Relaxed structures: amorphous SiO2/HfO2 with an oxide layer of 50% W and 50% Yb

Each slab has the added oxide between SiO2 below and HfO2 above. Learned potentials melted, quenched and relaxed it. DFT then relaxed only its middle, for up to 12 steps.

A slab (Hf24O114Si24W4Yb4), relaxed in r2SCAN:
170
Lattice="10.5 0 0 0 10.5 0 0 0 30" pbc="T T F"
O 7.251 0.693 5.325
O 4.544 0.043 5.409
O 0.292 7.362 5.356
O 9.718 9.804 5.441
O 1.915 9.595 5.481
O 3.735 7.748 5.55
O 5.562 2.706 5.799
O 0.119 4.393 5.774
Si 0.486 8.895 5.925
Si 3.477 9.357 5.931
Si 5.759 1.071 5.962
Si 8.717 0.44 6.057
O 9.642 1.796 6.055
O 4.323 5.068 6.055
Si 0.344 5.976 6.252
Si 3.5 6.407 6.512
Si 5.507 4.121 6.671
O 1.92 6.02 6.73
Si 10.071 3.192 6.768
O 6.832 5.11 6.802
O 9.479 6.137 7.182
O 8.721 3.647 7.532
O 8.28 10.356 7.528
O 5.866 0.78 7.558
O 0.529 8.757 7.559
O 3.595 9.379 7.559
Si 8.234 5.179 7.669
O 4.152 6.838 7.939
O 6.113 8.684 7.945
O 0.654 3.058 7.984
O 5.189 3.599 8.179
Si 6.819 10.139 8.212
Si 4.563 8.34 8.363
O 0.574 0.648 8.555
Si 0.458 9.596 8.932
O 7.994 5.672 9.192
Si 0.591 2.097 9.27
Si 4.992 3.815 9.74
O 9.574 9.49 9.795
O 6.752 10.379 9.82
O 4.151 5.18 9.936
O 9.671 2.238 10.015
O 4.305 8.093 10.004
O 1.55 8.986 9.975
O 1.754 2.418 10.29
O 4.319 2.526 10.369
O 6.419 4.031 10.425
Si 7.589 5.104 10.649
O 2.128 6.568 10.635
Si 3.741 6.557 10.599
Si 1.402 7.908 11.24
Si 3.017 2.244 11.315
Si 7.087 0.175 11.392
Si 9.009 2.631 11.422
O 8.717 4.228 11.399
Si 9.61 9.284 11.412
O 7.721 1.655 11.578
O 7.085 6.353 11.586
O 10.307 7.819 11.611
O 3.083 0.729 11.798
O 8.096 9.48 11.906
O 4.496 6.641 12.05
Yb 3.943 9.451 12.13
O 0.032 10.38 12.2
O 5.841 0.033 12.396
O 2.966 3.319 12.505
O 2.259 8.345 12.486
O 9.96 2.365 12.697
Si 5.914 6.198 12.72
O 6.109 4.575 13.078
Si 0.031 1.004 13.386
O 5.958 6.914 14.135
O 1.316 1.398 14.217
O 4.36 9.156 14.22
O 8.766 4.408 14.326
O 9.4 0.439 14.475
Yb 2.541 3.026 14.47
Yb 5.683 0.304 14.635
O 6.891 2.219 14.569
W 6.893 3.958 14.638
O 4.122 1.676 15.145
O 0.947 4.542 15.422
Hf 4.346 7.566 15.374
O 3.269 5.912 15.464
O 5.419 4.414 15.638
O 7.41 10.009 15.793
O 0.475 9.332 15.943
W 9.706 4.679 15.983
W 9.285 10.119 16.151
O 7.66 4.492 16.374
O 9.635 6.318 16.597
O 2.867 8.232 16.644
O 2.869 3.303 16.84
O 5.851 7.249 16.815
O 5.148 10.347 16.801
Si 1.727 9.282 17.049
Hf 3.821 1.484 17.087
Hf 2.45 5.182 17.084
O 8.728 8.698 17.248
O 2.276 0.295 17.302
O 9.893 3.532 17.347
O 9.66 0.853 17.367
Hf 6.04 5.24 17.426
Hf 6.551 9.07 17.611
O 5.596 3.024 17.883
O 4.138 5.664 18.306
O 0.939 8.863 18.43
O 1.012 5.761 18.464
O 7.231 0.321 18.666
O 7.6 5.551 18.651
Yb 9.414 7.19 18.737
O 4.516 1.145 19.044
Hf 10.071 2.219 19.005
O 7.989 2.729 18.976
O 4.991 8.607 19.177
W 6.288 1.985 19.255
O 1.315 3.057 19.333
O 7.523 8.289 19.298
Hf 4.245 6.789 20.032
Hf 0.884 4.769 20.231
Hf 7.899 4.501 20.314
Hf 8.134 9.818 20.311
Hf 4.23 10.076 20.31
O 9.751 0.67 20.388
O 9.782 8.615 20.429
Hf 1.128 9.416 20.369
O 9.659 3.515 20.475
O 2.873 8.441 20.497
O 6.193 3.181 20.601
O 9.555 5.917 20.619
O 2.451 0.469 20.697
O 5.944 6.077 20.748
O 6.157 0.489 20.796
O 2.594 5.819 20.761
O 0.853 4.69 22.384
O 4.353 4.688 22.382
O 7.85 4.69 22.385
O 0.855 9.94 22.381
O 4.351 9.937 22.383
O 7.85 9.94 22.38
O 0.853 1.967 22.577
O 4.352 1.964 22.577
O 7.852 1.966 22.576
O 0.852 7.215 22.575
O 4.352 7.212 22.577
O 7.851 7.215 22.576
Hf 2.602 0.85 22.868
Hf 6.101 0.849 22.867
Hf 9.602 0.852 22.864
Hf 2.601 6.099 22.865
Hf 6.101 6.099 22.868
Hf 9.601 6.1 22.868
Hf 0.853 3.435 23.968
Hf 4.353 3.434 23.966
Hf 7.852 3.435 23.968
Hf 0.853 8.685 23.964
Hf 4.352 8.683 23.966
Hf 7.852 8.685 23.964
O 2.603 4.726 24.339
O 6.1 4.726 24.34
O 9.602 4.729 24.341
O 2.601 9.976 24.34
O 6.102 9.976 24.339
O 9.601 9.978 24.334
O 2.602 2.285 24.395
O 6.103 2.285 24.393
O 9.602 2.287 24.392
O 2.601 7.535 24.39
O 6.102 7.535 24.393
O 9.602 7.538 24.392

A slab (Hf24O114Si24W4Yb4), relaxed in r2SCAN:
170
Lattice="10.5 0 0 0 10.5 0 0 0 30" pbc="T T F"
O 6.674 5.241 5.347
O 9.338 4.465 5.488
O 5.724 2.921 5.592
O 8.583 6.984 5.577
O 5.652 0.36 5.721
O 3.814 4.537 5.803
O 0.122 8.522 5.819
O 7.84 9.416 5.815
O 0.932 2.723 5.864
Si 5.435 4.437 6.046
Si 8.158 5.497 5.977
O 5.369 8.294 5.967
O 1.144 0.239 6.062
O 3.397 1.702 6.155
O 3.029 6.829 6.184
Si 9.041 8.372 6.233
Si 5.002 1.686 6.338
Si 0.051 3.935 6.442
Si 6.322 9.556 6.381
Si 1.845 1.586 6.564
O 1.177 5.092 6.664
O 2.973 9.179 6.709
Si 1.333 9.261 6.666
Si 2.759 5.348 6.765
Si 4.019 7.942 6.799
O 5.596 4.886 7.608
O 8.157 5.403 7.604
O 9.838 3.473 7.836
O 5.412 1.902 7.883
O 8.956 8.503 7.855
O 6.14 9.698 7.999
O 1.737 1.59 8.184
O 4.577 7.365 8.236
O 0.969 8.95 8.222
O 3.217 5.222 8.348
Si 8.679 4.283 8.655
Si 4.744 5.787 8.661
O 9.903 0.354 8.917
Si 9.995 9.21 8.867
O 7.448 3.324 9.113
Si 6.352 2.157 9.161
Si 0.683 1.262 9.482
Si 6.509 9.807 9.562
O 7.122 0.823 9.653
O 9.147 5.102 9.939
O 7.445 8.593 10.06
O 5.213 2.654 10.188
O 5.019 5.684 10.222
O 10.003 8.522 10.301
O 0.06 2.477 10.463
O 5.247 9.816 10.56
O 1.503 0.426 10.652
Si 8.631 8.366 11.168
Si 8.507 5.327 11.408
O 6.973 4.938 11.6
Si 4.702 2.444 11.663
O 3.081 2.141 11.8
Si 5.455 5.403 11.764
O 8.674 6.867 11.765
Si 2.321 0.662 12.042
Si 10.142 2.756 12.046
Si 5.086 10.158 12.146
O 4.705 3.967 12.285
O 9.28 4.18 12.264
O 8.562 9.458 12.278
O 3.457 10.068 12.285
O 5.466 1.254 12.401
O 1.595 5.994 12.645
O 4.978 6.457 12.828
O 9.356 1.65 12.878
O 0.819 3.232 13.066
Yb 2.671 4.123 13.149
O 5.817 9.277 13.215
O 1.407 0.627 13.401
Yb 9.817 10.215 13.668
O 0.067 8.004 13.843
O 7.145 3.092 14.049
W 1.434 6.801 14.216
O 8.237 5.85 14.349
Yb 4.888 7.902 14.421
O 2.769 7.957 14.388
O 3.019 2.436 14.529
Yb 9.296 4.125 14.562
O 2.689 5.279 14.864
O 8.429 9.285 15.115
W 1.559 1.685 15.275
O 0.151 5.84 15.346
Hf 9.062 7.272 15.347
O 0.274 0.274 15.671
W 6.727 2.691 15.696
O 0.515 3.057 15.812
O 6.815 0.833 15.896
O 5.261 6.391 15.902
O 3.829 9.861 15.994
O 5.2 3.533 16.13
Si 7.466 9.868 16.304
O 8.162 3.428 16.436
O 6.292 8.769 16.432
O 0.158 8.133 16.524
Hf 3.799 5.187 16.594
O 2.238 1.496 16.936
O 8.124 6.761 17.009
O 2.481 6.642 17.098
Hf 6.266 7.015 17.562
Hf 10.454 9.86 17.569
O 8.416 10.062 17.61
W 3.667 9.966 17.724
O 2.895 3.972 17.921
Hf 0.771 6.701 17.934
Hf 1.14 3.042 18.171
O 0.016 4.769 18.219
O 1.937 9.719 18.206
O 4.567 0.906 18.371
O 4.855 5.583 18.358
O 4.576 8.506 18.37
O 10.335 1.405 18.532
O 10.138 8.305 18.904
O 6.89 7.366 19.452
O 7.106 1.885 19.58
O 1.667 6.102 19.723
Hf 3.513 4.928 19.824
Hf 8.94 1.456 20.026
O 1.577 3.528 20.011
Hf 8.563 8.374 20.183
Hf 5.353 1.379 20.269
O 6.863 9.676 20.321
Hf 0.08 4.927 20.385
Hf 5.315 8.415 20.366
O 4.346 3.129 20.578
O 9.438 3.24 20.711
O 4.237 6.615 20.743
O 4.288 10.143 20.734
O 9.366 10.162 20.748
O 9.359 6.549 20.751
O 0.289 1.378 22.396
O 5.538 1.37 22.391
O 0.283 4.887 22.393
O 5.532 4.873 22.386
O 0.291 8.393 22.403
O 5.539 8.368 22.394
O 3.008 1.377 22.588
O 8.258 1.377 22.592
O 3.002 4.876 22.579
O 8.255 4.883 22.586
O 3.009 8.379 22.591
O 8.261 8.381 22.598
Hf 4.119 3.127 22.868
Hf 9.368 3.132 22.873
Hf 4.122 6.625 22.869
Hf 9.373 6.631 22.882
Hf 4.124 10.127 22.875
Hf 9.377 10.132 22.887
Hf 1.535 1.38 23.981
Hf 6.784 1.375 23.979
Hf 1.535 4.88 23.976
Hf 6.78 4.875 23.974
Hf 1.54 8.381 23.986
Hf 6.786 8.374 23.983
O 0.234 3.139 24.347
O 5.483 3.126 24.345
O 5.487 6.619 24.348
O 2.678 3.131 24.398
O 7.925 3.128 24.398
O 0.242 6.635 24.356
O 2.684 6.626 24.397
O 7.93 6.624 24.407
O 0.24 10.139 24.367
O 2.684 10.132 24.403
O 5.489 10.123 24.352
O 7.93 10.128 24.409

A slab (Hf24O114Si24W4Yb4), relaxed in r2SCAN:
170
Lattice="10.5 0 0 0 10.5 0 0 0 30" pbc="T T F"
O 9.456 5.36 5.368
O 6.75 5.894 5.39
O 4.896 7.964 5.364
O 4.37 0.25 5.665
O 0.571 7.324 5.665
O 1.628 4.806 5.751
O 4.18 5.397 5.822
O 2.514 9.02 5.766
Si 5.356 6.507 5.983
O 6.089 2.103 6.131
O 3.513 2.834 6.109
Si 0.357 5.767 6.104
Si 4.083 9.208 6.088
O 0.042 10.028 6.119
Si 8.049 5.33 6.195
Si 1.043 8.726 6.325
Si 3.06 4.377 6.423
Si 4.574 1.642 6.482
O 7.927 3.803 6.703
O 8.487 1.21 6.9
Si 7.349 2.369 7.112
Si 9.803 0.37 7.322
O 8.207 6.273 7.515
O 5.62 6.753 7.566
O 0.142 5.611 7.724
O 4.476 9.098 7.669
O 1.114 8.47 7.917
O 0.369 1.413 8.027
O 2.906 4.525 8.046
O 4.504 1.344 8.087
Si 4.758 7.742 8.503
O 9.441 9.755 8.451
O 6.78 2.412 8.648
Si 9.351 6.058 8.629
O 3.315 7.041 8.67
Si 0.017 8.71 9.075
Si 3.265 5.535 9.249
Si 5.399 1.805 9.344
O 9.6 7.417 9.408
Si 0.27 1.915 9.64
O 9.06 4.889 9.693
O 9.213 2.331 9.944
O 4.705 5.256 9.948
O 5.498 8.15 9.862
O 1.152 3.226 10.157
O 6.003 0.594 10.271
O 4.322 2.551 10.264
O 2.147 5.585 10.375
O 0.775 8.888 10.46
Si 8.496 3.674 10.579
O 6.908 4.015 10.627
O 0.997 0.855 10.669
Si 1.336 4.515 11.235
Si 5.729 4.983 11.161
Yb 2.799 1.886 11.523
Si 5.569 7.936 11.456
O 6.257 6.465 11.671
Si 1.089 9.739 11.77
Si 6.224 0.427 11.852
O 0.08 5.232 11.855
O 2.754 10.209 11.977
O 4.079 7.823 12.094
O 6.186 9.313 12.121
O 8.743 3.458 12.204
O 7.624 1.034 12.394
O 2.279 3.816 12.376
O 5.087 4.195 12.422
O 5.067 1.412 12.611
O 10.382 10.216 12.733
O 1.6 8.418 12.911
Si 3.16 8.858 12.924
Si 8.098 2.365 13.231
Si 5.276 2.905 13.389
Yb 9.882 5.935 13.643
O 8.193 7.459 13.575
O 1.54 1.775 13.748
O 6.771 2.919 13.964
O 3.905 9.258 14.293
Hf 0.043 0.678 14.412
O 9.162 2.008 14.363
O 4.146 3.013 14.503
Hf 2.217 3.526 14.531
O 1.117 5.208 14.61
O 8.698 4.74 15.025
W 8.171 8.1 15.223
O 10.019 7.428 15.431
O 6.289 8.727 15.397
O 8.906 9.756 15.575
O 0.842 0.226 16.176
O 3.313 5.062 16.22
W 4.528 9.023 16.154
O 1.798 2.794 16.309
O 6.318 4.562 16.341
O 3.257 7.796 16.341
Yb 1.4 6.394 16.355
O 7.691 6.839 16.486
O 3.875 0.162 16.594
W 8.535 4.797 16.816
W 4.795 4.734 17.211
O 10.22 5.184 17.189
Hf 2.216 1.196 17.299
Yb 10.153 9.405 17.523
O 8.473 3.148 17.605
O 5.305 8.672 17.86
O 0.775 7.62 17.977
O 4.59 3.234 18.197
O 5.08 6.063 18.351
O 1.577 10.116 18.413
O 7.88 5.64 18.473
O 8.924 0.416 18.618
O 8.419 8.398 18.663
Hf 6.735 7.392 18.827
O 1.604 2.076 19.133
O 4.993 0.811 19.166
Hf 8.621 2.18 19.53
O 1.966 5.535 19.48
Hf 1.214 7.411 19.828
O 7.066 3.491 20.026
Hf 5.178 2.543 20.055
O 9.92 3.643 20.092
Hf 1.341 0.212 20.232
O 2.933 8.514 20.207
O 10.466 9.068 20.219
Hf 4.598 9.695 20.202
Hf 8.419 9.757 20.222
Hf 1.625 3.82 20.285
Hf 8.502 5.153 20.295
O 6.471 8.907 20.253
O 7.195 1.022 20.643
O 3.491 3.395 20.648
O 10.143 6.326 20.728
O 6.941 6.385 20.677
O 3.234 0.666 20.843
O 10.061 1.071 20.771
O 1.497 4.913 22.338
O 5.004 4.914 22.34
O 8.498 4.91 22.342
O 1.497 10.162 22.338
O 5.007 10.163 22.34
O 8.498 10.161 22.343
O 1.497 2.186 22.531
O 4.999 2.188 22.533
O 8.496 2.186 22.539
O 1.499 7.437 22.53
O 5.001 7.438 22.534
O 8.499 7.436 22.536
Hf 3.249 1.074 22.822
Hf 6.748 1.07 22.827
Hf 10.247 1.071 22.825
Hf 3.25 6.323 22.822
Hf 6.75 6.321 22.826
Hf 10.248 6.322 22.824
Hf 1.498 3.657 23.92
Hf 4.999 3.657 23.922
Hf 8.498 3.657 23.925
Hf 1.501 8.907 23.921
Hf 5.002 8.907 23.923
Hf 8.501 8.906 23.925
O 3.247 2.509 24.346
O 10.249 2.509 24.35
O 3.248 4.949 24.292
O 6.748 4.947 24.299
O 10.247 4.949 24.296
O 3.25 7.76 24.348
O 10.252 7.759 24.348
O 3.25 10.2 24.291
O 6.749 10.197 24.301
O 10.249 10.199 24.297
O 6.746 2.507 24.353
O 6.75 7.756 24.352

A slab (Hf24O114Si24W4Yb4), relaxed in r2SCAN:
170
Lattice="10.5 0 0 0 10.5 0 0 0 30" pbc="T T F"
O 3.771 7.743 5.288
O 9.585 5.311 5.391
O 9.465 2.635 5.514
O 9.933 0.17 5.566
O 1.26 6.575 5.565
O 5.697 9.625 5.568
O 1.648 9.165 5.666
O 7.476 1.032 5.929
O 9.752 8.157 5.944
Si 2.315 7.725 5.984
Si 10.224 6.617 6.129
O 6.062 6.858 6.059
Si 5.131 8.196 6.075
Si 9.016 1.282 6.282
O 4.958 1.707 6.265
Si 9.757 3.975 6.319
Si 0.182 9.459 6.282
Si 6.038 0.501 6.391
O 5.662 4.224 6.633
O 0.708 3.971 7.036
Si 4.71 3.021 7.203
O 3.136 3.356 7.231
Si 5.891 5.716 7.233
O 8.655 4.036 7.508
O 2.402 7.455 7.594
O 4.741 8.423 7.645
O 9.818 6.382 7.701
O 9.345 1.273 7.903
O 0.458 9.829 7.857
O 6.136 0.165 7.951
Si 1.774 3.389 8.102
O 4.539 5.926 8.124
O 7.151 5.95 8.222
Si 8.667 5.42 8.342
Si 3.788 7.325 8.401
O 1.317 1.88 8.533
Si 0.189 0.711 8.691
O 5.104 2.772 8.747
Si 5.594 10.111 9.359
O 1.97 4.297 9.485
O 3.969 9.981 9.478
O 9.063 5.388 9.908
O 6.495 8.855 9.885
O 3.555 7.53 9.974
O 10.341 0.4 10.201
Si 5.505 2.393 10.249
O 9.038 8.025 10.351
O 5.878 0.792 10.466
O 6.923 3.1 10.648
O 0.862 6.421 10.591
Si 9.767 6.617 10.738
Si 3.317 9.012 10.656
O 1.715 9.197 10.848
Si 1.62 5.029 10.922
Si 7.583 8.444 11.012
O 4.342 2.636 11.302
Si 0.869 10.472 11.398
O 1.866 1.15 11.72
O 7.052 7.065 11.765
O 0.855 3.964 11.888
O 2.887 5.362 12.028
O 4.13 9.259 11.985
O 7.789 9.754 11.988
Si 7.467 2.825 12.152
O 8.857 1.869 12.293
O 9.439 6.383 12.31
Yb 2.704 2.785 12.506
O 7.983 4.336 12.601
O 10.336 10.138 12.612
Si 7.903 6.02 12.709
Si 8.834 0.216 12.845
Yb 5.089 0.403 12.862
O 6.446 2.06 13.081
Yb 10.094 3.421 13.623
W 3.075 6.245 13.79
O 1.67 7.35 13.816
O 3.581 1.414 14.028
O 7.496 6.242 14.232
O 4.45 7.232 14.21
O 4.463 4.521 14.265
O 5.848 9.522 14.283
O 8.454 0.29 14.373
O 1.306 2.457 14.373
O 10.11 5.272 14.623
Si 2.512 1.749 15.212
O 8.578 3.22 15.256
O 2.339 5.531 15.321
Hf 8.198 5.112 15.669
Hf 0.627 6.616 15.669
O 5.74 2.426 15.802
Yb 7.689 1.409 15.934
W 4.737 3.895 15.94
W 5.41 8.742 15.858
O 0.055 8.583 15.973
O 3.127 2.997 16.128
O 3.726 8.783 16.247
O 2.26 0.632 16.328
O 6.25 7.314 16.578
O 6.5 4.681 16.709
O 9.565 0.618 16.899
O 9.45 6.053 16.86
O 6.141 10.179 16.884
O 4.163 5.109 17.263
W 10.27 9.615 17.434
O 1.154 6.709 17.673
Hf 2.55 0.977 18.284
O 7.464 1.683 18.265
O 1.114 2.286 18.302
O 4.392 2.014 18.362
Hf 5.875 5.79 18.421
O 4.434 7.292 18.502
O 9.024 8.841 18.483
O 1.188 9.908 18.513
Hf 5.836 0.537 18.699
O 7.774 6.444 18.745
Hf 9.924 5.94 18.841
Hf 2.73 6.145 18.828
O 3.946 10.138 19.178
O 9.317 4.084 19.261
O 6.332 4.107 19.52
O 1.157 4.995 19.57
O 3.962 4.894 19.719
O 6.402 9.445 19.758
Hf 7.873 2.801 19.874
Hf 0.669 3.077 19.992
Hf 7.815 7.984 20.023
Hf 4.491 3.099 20.081
Hf 4.459 8.438 20.103
O 2.615 2.097 20.402
O 2.763 7.306 20.433
O 6.08 1.717 20.497
O 9.598 1.865 20.526
O 6.045 7.036 20.513
O 9.57 7.021 20.485
O 4.372 3.05 22.14
O 0.866 3.05 22.146
O 7.87 3.051 22.143
O 0.871 8.301 22.156
O 4.373 8.302 22.156
O 7.874 8.304 22.157
O 0.87 0.523 22.343
O 4.371 0.522 22.343
O 0.872 5.775 22.344
O 4.372 5.776 22.339
O 7.871 5.778 22.345
O 7.871 0.523 22.35
Hf 2.621 1.64 22.626
Hf 6.12 1.638 22.628
Hf 9.62 1.641 22.632
Hf 2.622 6.892 22.637
Hf 6.121 6.893 22.636
Hf 9.622 6.894 22.638
Hf 0.87 4.304 23.73
Hf 4.371 4.303 23.724
Hf 7.869 4.302 23.728
Hf 0.871 9.557 23.739
Hf 4.37 9.557 23.739
Hf 7.871 9.555 23.743
O 2.622 3.011 24.095
O 6.119 3.009 24.097
O 9.617 3.01 24.103
O 2.621 8.263 24.11
O 6.122 8.261 24.112
O 9.624 8.263 24.113
O 2.62 0.207 24.16
O 6.117 0.204 24.164
O 9.622 0.206 24.164
O 6.118 5.45 24.157
O 2.622 5.451 24.158
O 9.62 5.451 24.158

A slab (Hf24O114Si24W4Yb4), relaxed in r2SCAN:
170
Lattice="10.5 0 0 0 10.5 0 0 0 30" pbc="T T F"
O 0.125 0.099 5.265
O 0.422 7.996 5.322
O 2.744 9.601 5.472
O 8.546 9.056 5.569
O 8.246 1.367 5.689
Si 1.164 9.407 5.731
O 8.871 6.288 5.832
O 7.656 3.997 5.873
Si 9.131 0.048 5.971
Si 9.46 7.758 6.052
O 4.395 0.877 6.421
O 6.388 6.367 6.409
O 4.925 8.612 6.487
Si 7.702 5.45 6.608
Si 7.792 2.586 6.679
Si 3.871 9.848 6.657
O 3.899 6.18 7.129
O 3.931 3.467 7.233
Si 5.206 7.167 7.169
O 6.352 2.299 7.332
O 1.158 9.436 7.342
Si 4.771 2.083 7.465
O 9.299 10.493 7.601
O 9.624 7.905 7.688
O 8.867 2.793 7.89
Si 3.706 4.853 8.065
Si 10.282 9.322 8.149
O 7.91 5.144 8.213
O 3.472 9.816 8.244
O 5.641 7.363 8.735
O 2.251 5.004 8.764
O 4.45 1.598 8.978
Si 8.786 3.986 9.001
O 10.214 4.663 9.249
O 4.911 4.904 9.19
Si 3.911 0.192 9.516
O 10.419 9.343 9.812
Si 1.142 4.809 9.938
Si 5.292 6.318 9.923
O 7.853 3.331 10.137
O 2.624 0.555 10.394
O 5.024 9.974 10.463
O 3.921 6.649 10.74
O 1.347 3.499 10.87
O 1.348 6.107 10.973
O 6.486 6.358 11.015
Si 10.238 9.635 11.419
Si 8.053 3.664 11.702
O 9.155 4.796 11.739
O 8.767 10.285 11.672
Si 2.776 6.19 11.783
O 0.849 0.153 12.046
Si 2.39 0.645 11.988
Si 5.141 10.005 12.082
O 6.69 4.203 12.433
O 6.371 0.477 12.514
O 8.449 2.287 12.459
Si 1.801 3.496 12.451
O 2.881 4.74 12.519
Si 6.62 5.833 12.546
O 10.358 8.387 12.517
Si 7.962 0.745 12.7
O 2.535 2.087 12.673
O 5.399 8.531 12.7
O 3.656 10.358 12.662
O 2.941 7.309 12.964
O 0.6 3.672 13.512
Yb 9.912 5.545 13.534
O 5.261 6.096 13.451
Si 4.455 7.506 13.536
O 7.768 6.364 13.551
O 8.458 0.698 14.241
Si 0.02 8.547 14.173
O 1.167 9.62 14.608
O 0.312 7.074 14.812
Yb 9.613 2.468 14.918
O 8.924 4.361 14.899
O 9.103 8.835 14.936
O 4.411 7.987 15.076
Yb 7.161 5.286 15.429
O 3.411 0.344 15.691
O 6.294 3.204 15.736
O 6.135 10.157 15.653
O 0.89 1.623 15.789
Hf 8.149 10.288 16.1
W 4.522 9.482 16.162
W 1.454 0.013 16.362
O 5.328 5.403 16.637
O 8.609 1.6 16.827
Yb 9.779 7.487 16.843
O 2.65 5.336 16.874
O 10.452 9.673 16.901
O 2.629 8.937 16.975
O 3.874 2.474 17.129
W 5.242 3.68 17.091
O 8.27 5.926 17.073
O 8.066 8.77 17.304
O 4.981 8.956 17.804
O 1.791 0.589 18.177
O 1.083 6.853 18.309
O 6.533 3.439 18.423
W 2.446 5.605 18.555
O 6.888 0.294 18.796
O 1.573 3.832 18.758
O 4.085 4.13 18.933
O 9.373 0.25 19.047
Hf 8.188 1.936 19.01
O 9.19 3.803 18.996
O 3.668 7.046 19.032
O 9.338 7.371 19.039
Hf 3.078 9.149 18.979
O 4.034 0.424 19.122
Hf 2.936 2.206 19.066
Hf 8.15 5.675 19.118
O 6.817 7.287 19.085
Hf 7.973 9.033 19.327
O 1.378 9.055 20.093
Hf 0.228 0.291 20.445
Hf 5.597 0.377 20.415
O 1.4 1.966 20.408
Hf 0.214 3.794 20.373
Hf 5.343 7.211 20.433
Hf 0.295 7.26 20.423
O 6.71 2.112 20.535
Hf 5.457 3.839 20.474
O 6.743 5.327 20.496
O 1.447 5.585 20.462
O 9.428 2.039 20.844
O 4.114 2.192 20.823
O 9.448 5.586 20.841
O 4.111 8.942 20.794
O 6.581 9.127 20.757
O 9.438 9.036 20.934
O 4.288 5.54 21.01
O 0.085 0.303 22.533
O 5.333 0.301 22.521
O 0.084 3.805 22.534
O 5.333 3.808 22.526
O 0.085 7.3 22.533
O 5.332 7.301 22.523
O 2.806 0.301 22.719
O 8.057 0.302 22.723
O 2.803 3.805 22.713
O 8.058 3.803 22.723
O 2.803 7.299 22.719
O 8.057 7.303 22.725
Hf 3.922 2.054 23.001
Hf 9.175 2.052 23.013
Hf 3.923 5.553 23.006
Hf 9.175 5.554 23.017
Hf 3.921 9.05 23.003
Hf 9.173 9.053 23.015
Hf 1.34 0.301 24.114
Hf 6.583 0.301 24.107
Hf 1.341 3.802 24.114
Hf 6.587 3.803 24.11
Hf 1.338 7.3 24.117
Hf 6.582 7.302 24.111
O 0.044 2.053 24.488
O 2.487 2.055 24.53
O 5.29 2.054 24.475
O 7.731 2.052 24.535
O 2.487 5.548 24.537
O 0.042 5.558 24.493
O 5.289 5.561 24.484
O 7.731 5.551 24.539
O 2.488 9.049 24.536
O 0.046 9.054 24.486
O 5.29 9.054 24.476
O 7.731 9.053 24.539
